Relaxed crystal structures

KSbF4 (P-421m), relaxed in r2SCAN+rVV10:
{"group": "P-42_1m", "cell": {"a": 6.226, "c": 5.563}, "sites": [["K", "2b", 0, 0, 0.5], ["Sb", "2c", 0, 0.5, 0.0557], ["F", "4e", 0.1569, 0.6569, 0.3075], ["F", "4e", 0.2717, 0.7717, 0.843]]}

KBeSb (P63/mmc), relaxed in r2SCAN+rVV10:
{"group": "P6_3/mmc", "cell": {"a": 4.204, "c": 10.677}, "sites": [["K", "2a", 0, 0, 0], ["Be", "2c", "1/3", "2/3", 0.25], ["Sb", "2d", "1/3", "2/3", 0.75]]}
